Relaxed structures from a DFT study of interstitial H near the interface of Si3N4 on the polar faces of Al0.25Ga0.75N

They can include metastable forms and reference structures, such as a clean host or a free molecule. Learned potentials proposed many of the starting structures, and made any amorphous part.

A periodic cell (Al40Ga110H43N292Si100, charge +1), relaxed in HSE06:
585
Lattice="11.0371 11.4701 0 -11.9201 11.4701 0 -0.3003 -0.2072 23.7841" pbc="T T T"
H -4.19 10.314 0.015
H 7.302 10.3 0.054
N 0.037 6.62 0.53
N -1.714 12.66 0.469
N 9.748 12.658 0.481
N -0.398 18.081 0.517
N -2.313 4.403 0.684
N -2.742 15.865 0.677
N 5.624 16.471 0.737
N 0.74 3.509 0.838
N -0.914 9.672 0.83
N -7.175 11.066 0.767
N 4.29 11.088 0.816
N -4.931 13.443 0.798
N 6.557 13.432 0.789
N -8.097 14.173 0.832
N 3.415 14.15 0.8
N 0.321 14.977 0.833
N -5.832 16.485 0.768
N 1.68 20.357 0.843
N -1.36 21.14 0.831
N -3.179 7.363 0.911
N -6.236 8.031 0.907
N 5.24 8.034 0.945
N 2.124 8.893 0.866
N 2.66 17.26 0.941
N -3.616 18.83 0.926
N 3.097 5.795 0.962
N -4.008 10.414 1.001
N 7.467 10.409 1.04
N -10.288 11.874 0.957
N 1.197 11.876 0.965
Ga -3.181 13.959 1.245
Ga -1.341 7.848 1.332
Al -2.226 10.96 1.317
Al 9.251 10.957 1.334
Ga 8.305 13.957 1.254
Ga -1.781 19.314 1.33
Al 0.402 1.666 1.361
Ga -0.528 4.866 1.398
Ga -3.66 5.566 1.43
Ga 1.788 7.045 1.374
Al 0.84 10.178 1.435
Ga -5.384 11.738 1.421
Ga 6.096 11.737 1.446
Ga -8.562 12.352 1.438
Al -0.035 13.137 1.363
Ga 5.255 14.639 1.4
Ga -6.238 14.651 1.4
Ga 2.151 15.546 1.44
Ga -0.963 16.327 1.39
Ga -4.086 17.032 1.443
Al 4.315 17.73 1.446
Ga 1.347 18.505 1.366
Al 0.395 21.648 1.426
Ga 2.573 4.086 1.458
Al 4.76 6.258 1.462
Ga -4.493 8.626 1.54
Ga -7.58 9.32 1.493
Ga 3.894 9.317 1.529
Ga 2.911 12.357 1.475
Ga 6.986 8.614 1.568
N -2.252 10.933 3.233
N 9.228 10.93 3.247
N 0.355 1.749 3.275
N -0.518 4.842 3.308
N -1.378 7.835 3.29
N 0.86 10.072 3.341
N -0.084 13.22 3.275
N -3.129 13.979 3.251
N 8.348 13.979 3.256
N -0.954 16.308 3.302
N -1.816 19.302 3.292
N 0.418 21.538 3.331
N 2.571 4.048 3.405
N -3.661 5.541 3.354
N 4.824 6.322 3.382
N 1.732 7.107 3.374
N -4.532 8.609 3.446
N -7.582 9.315 3.416
N 3.898 9.318 3.446
N -5.395 11.67 3.368
N 6.085 11.672 3.387
N -8.429 12.419 3.382
N 3.048 12.423 3.405
N -6.262 14.785 3.357
N 5.221 14.783 3.352
N 2.139 15.514 3.389
N -4.094 17.009 3.367
N 4.383 17.792 3.364
N 1.292 18.573 3.361
N 6.949 8.605 3.472
Ga -2.279 4.284 3.947
Al 3.039 5.823 3.924
Ga -0.935 9.642 3.933
Ga -10.235 11.909 3.918
Ga 1.239 11.911 3.932
Ga -1.825 12.707 3.942
Ga 9.657 12.706 3.948
Ga -4.924 13.478 3.927
Ga 6.558 13.478 3.94
Ga -2.717 15.751 3.95
Al 2.599 17.291 3.914
Ga -1.373 21.108 3.935
Ga 0.801 3.515 3.966
Ga -0.034 6.603 3.993
Ga -3.151 7.336 3.971
Al -6.264 8.074 4.008
Al 5.216 8.069 4.029
Al 2.136 8.847 4.008
Ga -4.027 10.431 3.966
Ga 7.455 10.427 3.982
Ga -7.135 11.138 4.032
Ga -8.02 14.22 3.989
Ga 3.463 14.223 3.997
Ga 0.364 14.985 3.961
Al -5.832 16.519 3.978
Al 5.644 16.521 3.971
Ga -0.474 18.07 3.989
Ga -3.587 18.802 3.983
Al 1.697 20.316 3.993
Ga 4.345 11.139 4.052
N 2.556 17.31 5.841
N -1.382 1.225 5.899
N 0.774 3.541 5.92
N -2.228 4.298 5.896
N 2.999 5.84 5.851
N -0.032 6.556 5.942
N -3.144 7.358 5.906
N -6.287 8.127 5.887
N 5.193 8.125 5.906
N -9.315 8.848 5.894
N 2.163 8.85 5.908
N -0.944 9.649 5.883
N -4.056 10.454 5.917
N 7.423 10.452 5.932
N -10.227 11.927 5.891
N 1.252 11.929 5.901
N -1.823 12.696 5.894
N -4.932 13.427 5.899
N 6.546 13.427 5.907
N -8.026 14.218 5.93
N 3.454 14.22 5.935
N 0.334 15.012 5.917
N -2.668 15.767 5.9
N -5.812 16.51 5.863
N 5.665 16.51 5.855
N -0.473 18.025 5.938
N -3.583 18.826 5.919
N -1.385 21.116 5.885
N -7.11 11.127 5.982
N 4.369 11.128 5.999
Ga -2.715 2.498 6.514
Ga 2.568 4.049 6.522
Al -0.496 4.799 6.521
Ga -3.605 5.557 6.491
Ga -6.706 6.319 6.507
Ga 4.773 6.315 6.521
Al 1.722 7.09 6.493
Ga -1.366 7.871 6.53
Ga -4.502 8.643 6.496
Ga 6.977 8.639 6.511
Al -7.586 9.364 6.517
Al 3.895 9.361 6.531
Ga -10.647 10.143 6.547
Ga -2.269 10.916 6.541
Ga 9.213 10.913 6.547
Al -5.373 11.682 6.527
Al 6.108 11.681 6.54
Ga -3.159 13.967 6.512
Ga -6.252 14.726 6.533
Ga 5.228 14.728 6.534
Ga 2.126 15.521 6.52
Al -0.938 16.27 6.521
Ga -4.047 17.025 6.501
Al 1.278 18.562 6.486
Ga -1.807 19.339 6.536
Ga 0.386 1.735 6.557
Ga 0.83 10.144 6.553
Ga -8.468 12.432 6.561
Ga 3.01 12.433 6.57
Ga -0.058 13.207 6.559
N -0.487 4.791 8.417
N -3.65 5.557 8.425
N 1.728 7.096 8.383
N -4.531 8.63 8.44
N -7.559 9.333 8.406
N 3.924 9.33 8.422
N -5.384 11.689 8.431
N 6.097 11.688 8.444
N -0.932 16.264 8.418
N -4.094 17.026 8.438
N 1.28 18.569 8.376
N 0.417 1.702 8.527
N -2.721 2.504 8.456
N 2.611 4.009 8.482
N -6.653 6.32 8.467
N 4.827 6.316 8.48
N -1.372 7.913 8.471
N 6.946 8.626 8.456
N -10.634 10.192 8.52
N 0.847 10.194 8.526
N -2.267 10.918 8.493
N 9.213 10.915 8.499
N -8.498 12.473 8.523
N 2.983 12.473 8.533
N -0.024 13.172 8.531
N -3.163 13.975 8.455
N -6.289 14.756 8.492
N 5.19 14.757 8.491
N 2.167 15.481 8.479
N -1.817 19.381 8.478
Ga -2.279 4.315 9.023
Al -5.37 5.039 9.038
Ga -0.038 6.604 9.021
Ga -3.165 7.363 9.008
Al -6.255 8.098 9.014
Al 5.224 8.089 9.035
Ga -2.724 15.783 9.03
Ga -0.483 18.076 9.027
Ga -3.607 18.83 9.024
Ga -1.389 1.237 9.106
Ga 0.844 3.517 9.128
Ga 3.023 5.815 9.091
Ga -9.326 8.859 9.105
Ga 2.154 8.858 9.11
Ga -4.052 10.413 9.077
Ga 7.43 10.408 9.086
Ga -7.169 11.137 9.058
Ga 4.312 11.134 9.067
Ga -1.834 12.709 9.107
Ga -4.94 13.471 9.089
Ga 6.541 13.472 9.09
Al -8.023 14.229 9.101
Al 3.455 14.233 9.097
Ga 0.397 14.99 9.124
Al -5.814 16.504 9.055
Ga 2.576 17.291 9.076
Ga -0.92 9.696 9.186
Al -10.202 11.925 9.165
Al 1.277 11.927 9.172
Ga -1.36 21.162 9.191
N -2.283 4.322 10.947
N -5.348 5.013 10.929
N -0.015 6.647 10.945
N -3.135 7.389 10.916
N -6.266 8.104 10.9
N 5.214 8.09 10.926
N -3.58 18.857 10.935
N 2.967 5.846 11.039
N -4.047 10.419 11.041
N -7.214 11.055 10.999
N 4.269 11.052 11.013
N -8.018 14.239 11.001
N 3.459 14.247 11
N -2.729 15.792 10.956
N -5.793 16.475 10.951
N 2.519 17.324 11.021
N -0.465 18.119 10.954
N -1.41 1.299 11.05
N 0.821 3.501 11.127
N -9.303 8.812 11.076
N 2.179 8.812 11.078
N 7.435 10.414 11.051
N -10.233 11.926 11.09
N 1.254 11.932 11.106
N -1.852 12.772 11.052
N -4.882 13.455 11.061
N 6.596 13.457 11.065
N 0.371 14.976 11.12
N -0.919 9.762 11.207
N -1.363 21.226 11.214
Ga -0.508 4.871 11.517
Ga -6.696 6.295 11.515
Ga -0.959 16.344 11.525
Al 0.354 1.713 11.644
Al -2.688 2.588 11.568
Ga -3.617 5.63 11.573
Ga 4.783 6.276 11.564
Ga -1.379 7.906 11.592
Ga -4.493 8.605 11.552
Ga 6.984 8.602 11.575
Al -7.554 9.276 11.592
Al 3.925 9.267 11.603
Ga -5.456 11.643 11.588
Ga 6.032 11.639 11.588
Al -0.091 13.19 11.645
Al -3.137 14.056 11.575
Ga -6.252 14.702 11.627
Ga 5.23 14.718 11.608
Ga -4.063 17.097 11.59
Ga -1.828 19.375 11.616
Al 1.672 7.076 11.67
Ga -2.348 11.033 11.746
Ga 9.136 11.031 11.746
Ga -8.444 12.442 11.701
Ga 3.047 12.449 11.694
Al 1.223 18.549 11.675
Ga 2.607 4.061 11.779
Ga 2.149 15.542 11.754
Ga -10.537 10.123 11.864
Ga 0.943 10.12 11.864
H 0.234 1.506 13.223
H -0.211 13.006 13.225
H -8.203 12.598 13.287
H 3.372 12.637 13.291
N -2.518 2.959 13.372
N -0.678 5.21 13.445
N -6.473 6.146 13.404
N -4.497 8.296 13.442
N -5.827 11.498 13.421
N 5.665 11.489 13.427
N -2.987 14.428 13.382
N -3.402 5.779 13.49
N 5.013 6.114 13.465
N 1.395 7.159 13.542
N -1.487 7.821 13.485
N 6.973 8.305 13.472
N -1.135 16.68 13.455
N -3.853 17.256 13.51
N -1.944 19.297 13.516
N -7.429 8.709 13.55
N 4.051 8.691 13.562
N 2.473 15.791 13.632
N 0.938 18.633 13.552
N 2.958 4.282 13.657
N -6.347 14.614 13.732
N 5.119 14.653 13.718
N -9.914 9.838 13.818
N 1.58 9.832 13.822
N -2.904 11.484 13.801
N 8.58 11.487 13.817
H -0.014 4.544 13.865
Si -2.32 4.58 13.918
H -7.231 9.645 13.937
H 4.253 9.626 13.946
H -5.375 14.862 13.944
H 6.085 14.923 13.933
Si -2.779 16.047 13.932
H -0.47 16.016 13.873
Si -3.083 7.423 13.995
Si -5.992 7.643 14.023
Si 5.484 7.627 14.049
Si -3.539 18.897 14.032
Si -0.213 6.849 14.099
Si 4.07 16.187 14.15
Si -0.67 18.319 14.122
Si -7.364 16.127 14.217
H 0.457 2.651 14.293
Si 2.38 8.342 14.321
H -2.166 10.992 14.35
H 0.004 14.141 14.288
Si 1.934 19.825 14.31
H 9.322 10.994 14.365
Si -6.316 12.828 14.449
Si 5.156 12.849 14.396
Si -4.526 11.2 14.483
Si 6.959 11.22 14.502
Si 8.416 13.211 14.548
Si -3.087 13.204 14.559
N 0.56 3.393 14.995
N 0.111 14.867 15.008
Si 2.18 3.909 15.118
Si -10.592 10.605 15.115
Si 0.903 10.604 15.113
N -4.662 12.866 15.148
N 6.821 12.897 15.123
Si 1.721 15.409 15.109
N -10.397 12.275 15.388
N 1.089 12.284 15.353
N -0.799 10.663 15.529
N -1.257 22.129 15.536
N -2.267 4.33 15.587
N -2.723 15.792 15.599
N -5.789 7.669 15.738
N -3.008 7.876 15.702
N -8.55 14.219 15.711
N 2.938 14.247 15.664
N -1.381 1.85 15.773
N -0.371 6.812 15.85
N 5.678 7.7 15.761
N -4.891 10.19 15.786
N -7.262 11.95 15.769
N 4.228 12.011 15.76
N -1.824 13.314 15.757
N -3.481 19.347 15.751
N 6.596 10.257 15.855
N 4.194 16.418 15.865
N -0.847 18.258 15.876
Si -0.851 3.473 16.01
N -8.675 8.041 16.003
N 2.792 8.033 16.023
Si -1.31 14.933 16.018
N -7.215 16.311 15.951
Si -0.099 0.813 16.142
Si -0.536 12.292 16.113
Si -8.897 12.657 16.144
Si 2.587 12.682 16.087
H -2.413 5.129 16.187
N 1.949 5.257 16.245
H -2.887 16.578 16.21
Si -4.441 8.601 16.28
Si 7.012 8.634 16.325
N 1.482 16.707 16.294
H 6.179 13.757 16.602
Si -1.65 7.618 16.722
Si -7.106 7.94 16.732
Si 4.153 14.919 16.684
Si 4.359 7.939 16.756
N -10.214 10.009 16.75
N 1.282 10.03 16.757
Si -6.212 10.874 16.771
Si 5.21 10.908 16.755
Si -7.387 14.82 16.846
Si -2.129 19.051 16.769
H -5.511 13.531 16.932
Si 0.496 5.766 16.99
Si 0.021 17.218 17.018
Si 3.439 5.402 17.05
Si 2.983 16.888 17.057
Si -0.363 10.223 17.15
Si -0.826 21.669 17.155
N 4.206 9.607 17.345
N 5.519 14.148 17.297
Si -8.976 9.163 17.44
N -7.242 9.581 17.368
N -0.405 4.232 17.45
Si 2.486 9.154 17.468
N -0.863 15.672 17.469
H -4.636 6.083 17.647
N -6.235 13.833 17.588
N 2.169 12.792 17.738
H -5.096 17.515 17.687
N -1.17 8.938 17.785
N -0.564 11.813 17.85
N -9.335 12.831 17.787
N -1.651 20.392 17.799
N -0.157 0.315 17.864
N -2.039 6.47 17.912
N 4.059 6.702 17.968
N -4.39 8.774 18
N 6.97 8.838 18.041
N -5.079 11.592 18.03
N 3.179 15.451 18.023
N -2.511 17.891 17.968
N 3.616 18.183 17.95
N 3.492 4.016 18.065
H 1.497 12.121 18.084
N 6.153 11.682 18.183
H -9.907 12.101 18.183
H -2.577 2.163 18.271
N 0.619 6.754 18.425
N 0.152 18.219 18.445
H -3.142 13.599 18.461
Si -3.51 6.051 18.595
Si -4.102 10.371 18.726
Si 2.405 14.134 18.73
Si -3.992 17.461 18.661
Si 7.266 10.414 18.831
Si 5.605 13.262 18.75
Si -9.247 14.201 18.799
N -1.821 2.232 18.947
Si -1.396 3.915 18.894
Si -1.864 15.358 18.907
Si -6.021 12.742 19.01
N -2.27 13.677 18.978
H 4.76 10.844 19.114
N -3.072 4.513 19.185
Si -0.892 6.527 19.217
N -9.374 8.846 19.18
N 2.117 8.812 19.225
N -3.554 15.903 19.224
Si -1.133 0.7 19.272
N -2.488 10.686 19.345
N 8.921 10.711 19.335
Si -1.539 12.165 19.269
Si -1.34 17.961 19.262
Si -1.36 9.309 19.486
Si -1.86 20.77 19.49
Si -4.973 8.138 19.562
Si 6.463 8.136 19.613
N 3.844 13.488 19.629
Si 4.261 6.176 19.674
Si 3.838 17.778 19.667
N 1.297 3.016 19.828
Si 1.605 7.231 19.792
N -6.953 11.395 19.802
Si 1.158 18.739 19.775
N -0.527 4.989 19.922
N 4.187 10.714 19.922
N 1.182 14.481 19.901
N -0.913 16.393 19.922
N -8.102 13.748 19.973
N -6.49 16.321 20.026
N 4.985 16.393 20.023
N 2.553 5.813 20.13
N -3.982 6.853 20.08
N -6.577 7.935 20.119
N 6.141 14.1 20.144
N 2.141 17.341 20.106
N -4.44 18.333 20.093
N -1.584 7.782 20.159
N 4.87 7.779 20.222
N 6.639 9.719 20.242
N -4.83 9.762 20.164
N -5.508 13.918 20.239
N -2.038 19.236 20.185
Si -4.319 4.252 20.303
Si -4.81 15.496 20.303
N -0.017 9.899 20.443
Si -9.782 10.057 20.419
N -9.804 11.78 20.358
N 1.766 11.774 20.367
N -0.499 21.359 20.427
Si 1.126 4.638 20.476
Si 1.733 10.02 20.482
Si 0.787 16.116 20.468
Si -6.698 9.75 20.646
Si 3.433 12.057 20.57
Si -8.166 12.184 20.65
Si -7.013 14.791 20.631
Si 4.566 14.795 20.555
Si 1.105 1.589 20.906
Si 4.521 9.348 20.939
Si 0.757 13.036 20.919
H -0.848 22.17 20.949
N -0.527 0.937 20.994
H -0.374 10.711 20.956
N -0.885 12.435 20.97
Si -2.781 7.372 21.313
H 0.158 8.198 21.344
Si -3.244 18.816 21.33
H -0.306 19.661 21.337
N 0.685 7.326 21.383
N 0.253 18.81 21.381
N -8.346 9.887 21.51
N 2.951 9.669 21.811
Si 7.195 10.009 21.827
Si -4.214 10.09 21.765
N -4.149 4.4 22.048
N -3.52 11.738 22.007
N -4.57 15.77 22.039
N 7.878 11.681 22.087
N 0.757 4.803 22.185
N -1.936 6.021 22.205
N -3.288 8.73 22.168
N 8.161 8.674 22.229
N -5.949 10.153 22.245
N 3.701 12.34 22.241
N 4.063 15.011 22.172
N 0.378 16.268 22.174
N -2.361 17.46 22.189
H -4.326 12.304 22.292
N -7.869 12.399 22.326
N -7.412 15.089 22.275
Si -1.709 1.225 22.392
N 1.647 2.277 22.397
N -1.405 3.016 22.388
H -6.164 6.09 22.374
H 5.464 6.113 22.387
N 5.436 9.942 22.362
Si -2.088 12.72 22.379
N 1.246 13.709 22.425
N -1.793 14.492 22.384
Si -0.171 6.22 22.492
H 7.106 12.22 22.496
Si -0.595 17.672 22.48
Si -2.528 4.406 22.705
Si -2.958 15.853 22.69
Si -7.433 10.822 22.803
Si -6.158 16.199 22.8
Si 5.275 16.2 22.772
Si 0.346 3.326 22.9
Si 3.985 10.746 22.872
Si 2.998 13.792 22.875
Si -8.513 13.867 22.898
Si -0.05 14.795 22.896
H 1.926 8.71 23.631
H -1.248 9.45 23.592
H 1.447 20.146 23.607
H -1.707 20.92 23.593
H -3.53 7.325 23.687
H -6.508 7.881 23.673
H 4.977 7.906 23.713
H -3.979 18.816 23.703
